Relaxed point defects in Cu2CdGeTe4 (I-42m)

Each is one defect in a periodic cell, named by the atoms that it adds and removes. Nearby atoms may have rearranged, and its site needn't be the most stable one. Unless it was free, the lattice is the bulk crystal's, which may come from another functional.

Cu in place of one Cd atom (Cd15Cu33Ge16Te64, charge -1), relaxed in r2SCAN:
128
Lattice="0 -12.3657 -11.9957 -12.3657 0 -11.9957 12.3657 0 -11.9957" pbc="T T T"
Te 1.45 -10.912 -31.641
Cd 3.073 -9.287 -29.976
Te -1.46 -10.912 -28.339
Te 4.735 -10.917 -28.338
Te 1.444 -7.627 -28.337
Cu 0.001 -9.275 -26.989
Cu 6.19 -9.28 -26.982
Cu 3.086 -6.177 -26.983
Te -4.561 -10.742 -25.634
Te 1.629 -10.74 -25.636
Te 7.829 -10.735 -25.63
Te -1.635 -7.815 -25.64
Te 4.549 -7.818 -25.639
Te 1.632 -4.54 -25.629
Ge -3.098 -9.278 -23.998
Ge 3.09 -9.278 -23.993
Ge 9.336 -9.335 -23.971
Cd -0.005 -6.168 -23.979
Cd 6.174 -6.188 -23.958
Ge 3.029 -3.034 -23.966
Cu 0 -0.001 -23.988
Te 10.863 -10.864 -22.468
Te 1.502 -1.504 -22.464
Te 7.845 -7.846 -22.356
Te 4.519 -4.523 -22.35
Te -7.845 -10.731 -22.335
Te -1.643 -10.729 -22.339
Te 4.55 -10.73 -22.34
Te -4.553 -7.823 -22.345
Te 1.638 -7.817 -22.341
Te -1.645 -4.535 -22.343
Cu 9.33 -12.348 -21.055
Cu 12.34 -9.325 -21.051
Cu 0.021 -3.044 -21.055
Cu -6.192 -9.281 -20.998
Cu 0 -9.273 -20.995
Cu 6.195 -9.275 -20.995
Cu -3.091 -6.185 -20.999
Cu 3.095 -6.176 -20.992
Cu 9.275 -6.195 -20.994
Cu 6.174 -3.094 -20.994
Cu 3.038 -0.037 -21.028
Te 7.671 -10.917 -19.675
Te 10.908 -7.674 -19.67
Te 1.453 -4.7 -19.671
Te 4.698 -1.465 -19.663
Te -4.735 -10.914 -19.642
Te 1.459 -10.91 -19.643
Te -7.65 -7.65 -19.643
Te -1.46 -7.642 -19.64
Te 4.725 -7.647 -19.643
Te -4.727 -4.729 -19.645
Te 7.642 -4.727 -19.646
Te -1.462 -1.465 -19.648
Ge 6.181 -12.342 -18.001
Cd -3.094 -9.287 -17.979
Cd 3.091 -9.276 -17.973
Cd 9.262 -9.274 -17.994
Ge -6.191 -6.187 -17.998
Ge 0.019 -6.183 -18.002
Ge 6.181 -6.185 -17.997
Ge 12.336 -6.186 -18.001
Cd -3.094 -3.087 -17.981
Cd 3.088 -3.101 -17.988
Cd 9.263 -3.1 -17.967
Ge -0.009 -0.005 -18.004
Ge 6.178 -0.027 -17.997
Te -1.45 -10.911 -16.334
Te 4.703 -10.921 -16.316
Te 1.45 -7.654 -16.323
Te -4.733 -7.638 -16.338
Te 7.634 -7.636 -16.336
Te -7.642 -4.728 -16.339
Te -1.453 -4.739 -16.343
Te 4.733 -4.729 -16.337
Te 10.919 -4.706 -16.317
Te 1.45 -1.456 -16.343
Te -4.744 -1.45 -16.343
Te 7.662 -1.443 -16.315
Cu 6.176 -9.279 -14.993
Cu -3.093 -6.187 -14.987
Cu 3.093 -6.189 -14.994
Cu 9.276 -6.173 -14.994
Cu -6.188 -3.091 -14.987
Cu 0.002 -3.098 -14.993
Cu 6.194 -3.086 -14.993
Cu -3.098 -0.001 -14.995
Cu 3.092 -0.001 -14.994
Cu 3.04 -12.342 -14.931
Cu 0.038 -9.318 -14.945
Cu 12.346 -3.041 -14.931
Cu 9.327 -0.019 -14.932
Te -1.636 -7.833 -13.645
Te 4.525 -7.843 -13.637
Te -4.558 -4.558 -13.638
Te 1.628 -4.562 -13.64
Te 7.839 -4.528 -13.636
Te -7.834 -1.64 -13.639
Te -1.637 -1.637 -13.647
Te 4.552 -1.634 -13.643
Te 1.506 -10.858 -13.517
Te 10.859 -1.508 -13.517
Ge 3.034 -9.333 -12.019
Cd -0.01 -6.211 -11.985
Cd 6.178 -6.184 -12.008
Ge -3.099 -3.095 -11.998
Ge 3.087 -3.096 -12.002
Ge 9.329 -3.037 -12.024
Cd -6.219 -0.002 -11.979
Cd -0.009 -0.006 -11.984
Cd 6.201 -0.006 -11.982
Te 1.638 -7.836 -10.349
Te -1.642 -4.552 -10.347
Te 4.543 -4.549 -10.349
Te -4.554 -1.637 -10.347
Te 1.636 -1.641 -10.345
Te 7.834 -1.646 -10.348
Cu 3.088 -6.19 -9.003
Cu -0.004 -3.096 -8.999
Cu 6.185 -3.093 -9.003
Cu -3.094 -0.004 -8.996
Cu 3.097 -0.003 -8.998
Te 1.452 -4.734 -7.648
Te -1.465 -1.468 -7.642
Te 4.729 -1.462 -7.644
Cd 3.076 -3.087 -5.985
Ge -0.004 -0.003 -5.994
Te 1.451 -1.451 -4.337
